Relaxed structures from a DFT study of acetylacetone (enol) adsorbed on Si0.5Ge0.5(100), with OH on each dimer's Si and H on its Ge, on alternate sides of the row

They can include metastable forms and reference structures, such as a clean host or a free molecule. Learned potentials proposed many of the starting structures, and made any amorphous part.

A slab (C5Ge28H32O6Si28), relaxed in r2SCAN+rVV10 with the first 32 atoms held:
99
Lattice="11.0667 0 0 0 11.0667 0 0 0 32" pbc="T T F"
H 3.598 0.842 5.015
H 9.121 0.841 5.006
H 4.704 1.916 5.021
H 10.257 1.954 5.036
H 0.807 3.582 5.037
H 6.372 3.599 5.017
H 1.93 4.685 5.029
H 7.483 4.721 5.046
H 9.133 6.326 5.044
H 3.584 6.371 5
H 4.724 7.489 5.036
H 10.237 7.505 5.044
H 0.831 9.102 5.049
H 6.342 9.119 5.042
H 1.928 10.234 5.017
H 7.467 10.225 5.018
Ge 2.767 0 5.959
Ge 8.3 0 5.959
Si 0 2.767 5.959
Ge 5.533 2.767 5.959
Ge 2.767 5.533 5.959
Si 8.3 5.533 5.959
Si 0 8.3 5.959
Si 5.533 8.3 5.959
Si 1.383 1.383 7.343
Ge 6.917 1.383 7.343
Si 4.15 4.15 7.343
Ge 9.683 4.15 7.343
Si 1.383 6.917 7.343
Si 6.917 6.917 7.343
Ge 4.15 9.683 7.343
Ge 9.683 9.683 7.343
Si 2.722 2.811 8.67
Si 0.046 5.518 8.705
Ge 5.536 5.53 8.721
Ge 2.756 8.274 8.743
Si 8.258 8.303 8.687
Si 5.547 11.05 8.715
Ge 0.003 0.039 8.761
Ge 8.331 2.74 8.788
Ge 4.118 1.396 9.982
Ge 9.658 6.903 9.995
Si 1.371 4.135 10.128
Si 6.934 4.162 10.066
Si 1.397 9.692 10.062
Si 9.717 1.393 10.221
Ge 4.165 6.913 10.221
Ge 6.904 9.662 10.163
Si 2.775 11.06 11.348
Ge 5.526 2.787 11.378
Si 8.272 5.545 11.371
Ge 11.052 8.318 11.381
Si 0.037 2.77 11.558
Ge 2.733 5.489 11.619
Si 5.547 8.293 11.636
Ge 8.34 11.053 11.621
Si 1.452 1.298 12.799
Ge 9.642 4.228 12.84
Si 4.089 9.763 12.817
Ge 6.833 1.425 12.917
Si 6.975 6.83 12.872
Ge 1.283 6.964 12.944
Si 9.761 9.608 12.919
Ge 4.228 4.096 12.98
Si 5.003 0.435 14.097
Ge 3.26 2.167 14.128
Ge 7.797 3.299 14.14
Ge 8.799 7.773 14.127
Ge 2.25 8.896 14.077
Si 0.49 10.613 14.055
Si 6.089 5.05 14.182
Si 10.519 6.014 14.16
H 2.666 8.627 15.527
H 2.825 2.471 15.579
H 8.207 2.938 15.58
H 8.386 8.152 15.562
O 5.393 10.973 15.633
O 0.081 11.057 15.613
O 10.824 5.445 15.674
O 5.87 5.354 15.775
H 0.511 0.79 15.93
H 5.962 0.501 16.129
H 5.076 5.811 16.127
H 0.187 6.045 16.302
H 5.614 8.867 16.777
O 3.832 6.603 16.992
H 2.374 6.547 17.084
O 1.444 6.924 17.356
H 6.188 7.377 17.545
H 0.104 9.315 17.471
C 4.078 7.689 17.596
C 5.479 8.197 17.635
C 1.714 8.056 17.976
C 3.019 8.447 18.165
C 0.531 8.855 18.369
H 5.668 8.782 18.535
H 3.231 9.38 18.664
H 10.834 8.211 18.808
H 0.8 9.647 19.063

A slab (C5Ge28H32O6Si28), relaxed in r2SCAN+rVV10 with the first 32 atoms held:
99
Lattice="11.0667 0 0 0 11.0667 0 0 0 32" pbc="T T F"
H 3.598 0.842 5.015
H 9.121 0.841 5.006
H 4.704 1.916 5.021
H 10.257 1.954 5.036
H 0.807 3.582 5.037
H 6.372 3.599 5.017
H 1.93 4.685 5.029
H 7.483 4.721 5.046
H 9.133 6.326 5.044
H 3.584 6.371 5
H 4.724 7.489 5.036
H 10.237 7.505 5.044
H 0.831 9.102 5.049
H 6.342 9.119 5.042
H 1.928 10.234 5.017
H 7.467 10.225 5.018
Ge 2.767 0 5.959
Ge 8.3 0 5.959
Si 0 2.767 5.959
Ge 5.533 2.767 5.959
Ge 2.767 5.533 5.959
Si 8.3 5.533 5.959
Si 0 8.3 5.959
Si 5.533 8.3 5.959
Si 1.383 1.383 7.343
Ge 6.917 1.383 7.343
Si 4.15 4.15 7.343
Ge 9.683 4.15 7.343
Si 1.383 6.917 7.343
Si 6.917 6.917 7.343
Ge 4.15 9.683 7.343
Ge 9.683 9.683 7.343
Si 2.722 2.81 8.676
Si 0.048 5.515 8.703
Ge 5.536 5.53 8.722
Ge 2.753 8.277 8.739
Si 8.259 8.303 8.689
Si 5.544 11.052 8.715
Ge 0.002 0.041 8.763
Ge 8.336 2.739 8.783
Ge 4.11 1.387 9.992
Ge 9.666 6.902 9.992
Si 1.363 4.131 10.135
Si 6.944 4.161 10.059
Si 1.397 9.691 10.063
Si 9.721 1.404 10.223
Ge 4.156 6.915 10.214
Ge 6.903 9.67 10.161
Ge 5.542 2.777 11.365
Si 8.291 5.535 11.365
Ge 11.06 8.312 11.382
Si 2.763 11.052 11.365
Ge 8.342 -0.001 11.616
Si 0.034 2.771 11.581
Ge 2.716 5.501 11.617
Si 5.53 8.305 11.621
Si 1.436 1.281 12.825
Si 6.974 6.842 12.819
Si 4.087 9.762 12.836
Ge 6.842 1.433 12.93
Ge 4.22 4.086 12.937
Ge 9.652 4.246 12.879
Si 9.77 9.621 12.898
Ge 1.28 6.971 12.972
Si 5 0.456 14.103
Ge 3.264 2.168 14.099
Si 6.054 5.082 14.106
Ge 8.768 7.807 14.091
Ge 2.263 8.888 14.127
Si 0.477 10.593 14.102
Ge 7.777 3.327 14.152
Si 10.488 6.077 14.202
H 2.887 2.512 15.541
H 8.322 8.179 15.521
H 8.161 2.989 15.605
O 5.592 5.536 15.645
H 2.674 8.562 15.577
O 11.02 10.978 15.618
O 5.32 0.083 15.7
O 10.674 5.809 15.802
H 6.158 10.705 15.861
H 6.254 6.029 16.138
H 0.572 0.312 16.245
H 0.133 5.061 16.163
H 3.368 5.607 16.622
O 1.012 3.886 16.999
H 0.942 2.418 17.2
H 1.849 6.259 17.272
O 1.332 1.513 17.509
C 2.129 4.158 17.528
C 2.655 5.551 17.454
H 3.721 0.174 17.59
C 2.497 1.819 18.05
C 2.906 3.129 18.128
H 3.206 5.814 18.357
C 3.307 0.658 18.482
H 3.867 3.362 18.562
H 2.681 10.998 19
H 4.135 0.966 19.116

A slab (C5Ge28H32O6Si28), relaxed in r2SCAN+rVV10 with the first 32 atoms held:
99
Lattice="11.0667 0 0 0 11.0667 0 0 0 32" pbc="T T F"
H 3.598 0.842 5.015
H 9.121 0.841 5.006
H 4.704 1.916 5.021
H 10.257 1.954 5.036
H 0.807 3.582 5.037
H 6.372 3.599 5.017
H 1.93 4.685 5.029
H 7.483 4.721 5.046
H 9.133 6.326 5.044
H 3.584 6.371 5
H 4.724 7.489 5.036
H 10.237 7.505 5.044
H 0.831 9.102 5.049
H 6.342 9.119 5.042
H 1.928 10.234 5.017
H 7.467 10.225 5.018
Ge 2.767 0 5.959
Ge 8.3 0 5.959
Si 0 2.767 5.959
Ge 5.533 2.767 5.959
Ge 2.767 5.533 5.959
Si 8.3 5.533 5.959
Si 0 8.3 5.959
Si 5.533 8.3 5.959
Si 1.383 1.383 7.343
Ge 6.917 1.383 7.343
Si 4.15 4.15 7.343
Ge 9.683 4.15 7.343
Si 1.383 6.917 7.343
Si 6.917 6.917 7.343
Ge 4.15 9.683 7.343
Ge 9.683 9.683 7.343
Si 2.722 2.811 8.671
Si 0.046 5.519 8.705
Ge 5.535 5.53 8.721
Ge 2.756 8.274 8.743
Si 8.258 8.303 8.687
Si 5.548 11.05 8.715
Ge 0.003 0.038 8.761
Ge 8.332 2.74 8.788
Ge 4.118 1.396 9.982
Ge 9.659 6.904 9.995
Si 1.371 4.136 10.129
Si 6.934 4.162 10.065
Si 1.396 9.69 10.064
Si 9.718 1.393 10.221
Ge 4.164 6.913 10.221
Ge 6.905 9.664 10.163
Si 2.775 11.06 11.347
Ge 5.527 2.786 11.378
Si 8.273 5.545 11.367
Ge 11.053 8.316 11.386
Si 0.037 2.771 11.558
Ge 2.731 5.492 11.622
Si 5.546 8.295 11.634
Ge 8.341 11.053 11.623
Si 1.454 1.299 12.797
Ge 9.642 4.231 12.837
Si 4.088 9.764 12.816
Ge 6.833 1.425 12.919
Si 6.98 6.835 12.866
Si 9.761 9.607 12.923
Ge 4.228 4.096 12.979
Ge 1.28 6.961 12.954
Si 5.004 0.431 14.098
Ge 3.262 2.165 14.13
Ge 7.799 3.301 14.14
Ge 8.801 7.771 14.131
Ge 2.251 8.896 14.08
Si 0.492 10.616 14.055
Si 6.094 5.054 14.169
Si 10.518 6.007 14.174
H 2.672 8.629 15.529
O 0.086 0.005 15.611
H 2.824 2.472 15.579
H 8.204 2.946 15.582
H 8.373 8.152 15.562
O 5.393 10.96 15.631
O 10.807 5.425 15.678
O 5.874 5.374 15.767
H 0.501 0.817 15.916
H 5.975 0.478 16.125
H 5.092 5.851 16.088
H 0.221 5.99 16.313
H 5.58 8.742 16.839
H 2.767 6.486 17.039
O 3.793 6.662 17.069
O 1.381 6.832 17.308
H 0.085 9.401 17.38
C 3.919 7.802 17.718
C 5.301 8.321 17.811
C 1.508 7.941 17.905
H 5.997 7.511 18.033
C 2.802 8.45 18.197
C 0.287 8.732 18.226
H 10.497 8.072 18.349
H 5.38 9.11 18.555
H 2.912 9.394 18.709
H 0.426 9.354 19.11

A slab (C5Ge28H32O6Si28), relaxed in r2SCAN+rVV10 with the first 32 atoms held:
99
Lattice="11.0667 0 0 0 11.0667 0 0 0 32" pbc="T T F"
H 3.598 0.842 5.015
H 9.121 0.841 5.006
H 4.704 1.916 5.021
H 10.257 1.954 5.036
H 0.807 3.582 5.037
H 6.372 3.599 5.017
H 1.93 4.685 5.029
H 7.483 4.721 5.046
H 9.133 6.326 5.044
H 3.584 6.371 5
H 4.724 7.489 5.036
H 10.237 7.505 5.044
H 0.831 9.102 5.049
H 6.342 9.119 5.042
H 1.928 10.234 5.017
H 7.467 10.225 5.018
Ge 2.767 0 5.959
Ge 8.3 0 5.959
Si 0 2.767 5.959
Ge 5.533 2.767 5.959
Ge 2.767 5.533 5.959
Si 8.3 5.533 5.959
Si 0 8.3 5.959
Si 5.533 8.3 5.959
Si 1.383 1.383 7.343
Ge 6.917 1.383 7.343
Si 4.15 4.15 7.343
Ge 9.683 4.15 7.343
Si 1.383 6.917 7.343
Si 6.917 6.917 7.343
Ge 4.15 9.683 7.343
Ge 9.683 9.683 7.343
Si 2.724 2.808 8.673
Si 0.048 5.518 8.703
Ge 5.539 5.526 8.722
Ge 2.755 8.274 8.742
Si 8.255 8.308 8.686
Si 5.547 11.052 8.715
Ge -0.001 0.042 8.76
Ge 8.332 2.739 8.788
Ge 4.119 1.393 9.99
Ge 9.662 6.909 9.986
Si 1.369 4.133 10.129
Si 6.934 4.155 10.071
Si 1.397 9.698 10.056
Si 9.716 1.394 10.226
Ge 4.166 6.911 10.217
Ge 6.904 9.671 10.166
Ge 5.531 2.775 11.392
Si 8.281 5.549 11.357
Ge 11.048 8.331 11.373
Si 2.772 11.054 11.352
Si 0.039 2.767 11.563
Ge 2.736 5.484 11.615
Si 5.538 8.302 11.629
Ge 8.335 11.064 11.635
Si 1.457 1.294 12.804
Ge 9.641 4.235 12.837
Si 6.983 6.844 12.84
Si 4.082 9.759 12.825
Ge 1.293 6.981 12.921
Si 9.762 9.613 12.923
Ge 6.819 1.413 12.953
Ge 4.226 4.09 12.982
Si 4.994 0.401 14.146
Ge 3.267 2.158 14.139
Ge 7.782 3.321 14.128
Si 10.533 6.037 14.129
Ge 8.794 7.773 14.12
Ge 2.258 8.884 14.112
Si 0.494 10.608 14.063
Si 6.076 5.099 14.152
O 0.048 0.019 15.602
H 2.809 2.482 15.581
H 8.259 2.982 15.55
H 8.379 8.128 15.559
H 2.649 8.544 15.562
O 5.312 10.871 15.64
O 10.897 5.54 15.68
O 5.749 5.646 15.672
H 0.665 0.626 16.022
H 0.584 5.981 16.081
H 5.684 0.412 16.314
H 5.991 5.084 16.424
H 8.93 0.06 16.695
O 6.424 1.516 17.41
H 8.785 5.497 17.38
H 7.544 10.328 17.467
C 8.29 0.044 17.585
H 6.246 2.965 17.569
C 7.639 1.376 17.735
O 6.585 3.924 17.765
C 7.85 3.76 18.113
C 8.395 2.5 18.174
C 8.602 5.013 18.346
H 9.433 2.38 18.445
H 8.945 10.897 18.431
H 9.564 4.82 18.813
H 8.014 5.701 18.954

A slab (C5Ge28H32O6Si28), relaxed in r2SCAN+rVV10 with the first 32 atoms held:
99
Lattice="11.0667 0 0 0 11.0667 0 0 0 32" pbc="T T F"
H 3.598 0.842 5.015
H 9.121 0.841 5.006
H 4.704 1.916 5.021
H 10.257 1.954 5.036
H 0.807 3.582 5.037
H 6.372 3.599 5.017
H 1.93 4.685 5.029
H 7.483 4.721 5.046
H 9.133 6.326 5.044
H 3.584 6.371 5
H 4.724 7.489 5.036
H 10.237 7.505 5.044
H 0.831 9.102 5.049
H 6.342 9.119 5.042
H 1.928 10.234 5.017
H 7.467 10.225 5.018
Ge 2.767 0 5.959
Ge 8.3 0 5.959
Si 0 2.767 5.959
Ge 5.533 2.767 5.959
Ge 2.767 5.533 5.959
Si 8.3 5.533 5.959
Si 0 8.3 5.959
Si 5.533 8.3 5.959
Si 1.383 1.383 7.343
Ge 6.917 1.383 7.343
Si 4.15 4.15 7.343
Ge 9.683 4.15 7.343
Si 1.383 6.917 7.343
Si 6.917 6.917 7.343
Ge 4.15 9.683 7.343
Ge 9.683 9.683 7.343
Si 2.733 2.802 8.674
Si 0.031 5.523 8.702
Ge 5.542 5.531 8.72
Ge 2.758 8.276 8.741
Si 8.259 8.291 8.691
Si 5.545 11.053 8.717
Ge 11.064 0.05 8.757
Ge 8.334 2.738 8.789
Ge 4.136 1.402 10.012
Ge 9.642 6.887 10.025
Si 1.4 9.708 10.044
Si 1.354 4.129 10.095
Si 6.943 4.167 10.068
Si 9.713 1.395 10.231
Ge 4.175 6.916 10.215
Ge 6.903 9.658 10.15
Ge 5.559 2.808 11.406
Si 8.264 5.511 11.428
Ge 11.04 8.351 11.353
Si 2.773 11.056 11.354
Si 0.043 2.777 11.556
Ge 2.709 5.485 11.557
Si 5.555 8.301 11.638
Ge 8.322 11.046 11.615
Si 1.446 1.294 12.797
Si 4.085 9.759 12.828
Ge 6.828 1.412 12.934
Ge 4.165 4.088 12.922
Ge 9.673 4.224 12.89
Si 6.995 6.848 12.895
Ge 1.31 7.007 12.863
Si 9.762 9.62 12.917
Si 4.988 0.431 14.11
Ge 3.246 2.166 14.125
Si 10.618 6.053 14.129
Ge 8.843 7.775 14.145
Ge 2.246 8.893 14.093
Si 0.489 10.613 14.064
Si 5.558 5.504 14.23
Ge 8.247 2.829 14.312
O 4.481 6.491 15.004
H 9.208 1.879 15.055
H 4.808 7.302 15.406
O 6.202 4.619 15.466
H 2.807 2.5 15.563
O 0.061 5.614 15.647
H 8.436 8.15 15.58
H 2.6 8.557 15.554
O 0.058 11.035 15.612
O 5.362 10.96 15.631
C 7.29 3.766 15.854
H 0.936 5.931 15.89
H 8.628 5.463 15.977
H 0.644 0.586 16.059
H 5.777 0.59 16.163
C 8.298 4.63 16.598
H 4.971 4.287 16.726
C 6.775 2.678 16.752
H 9.178 4.057 16.891
H 7.486 1.889 16.976
O 4.68 3.643 17.399
C 5.628 2.684 17.465
H 7.828 5.037 17.498
H 4.314 1.147 18.143
C 5.254 1.62 18.441
H 6.026 0.857 18.521
H 5.093 2.068 19.424
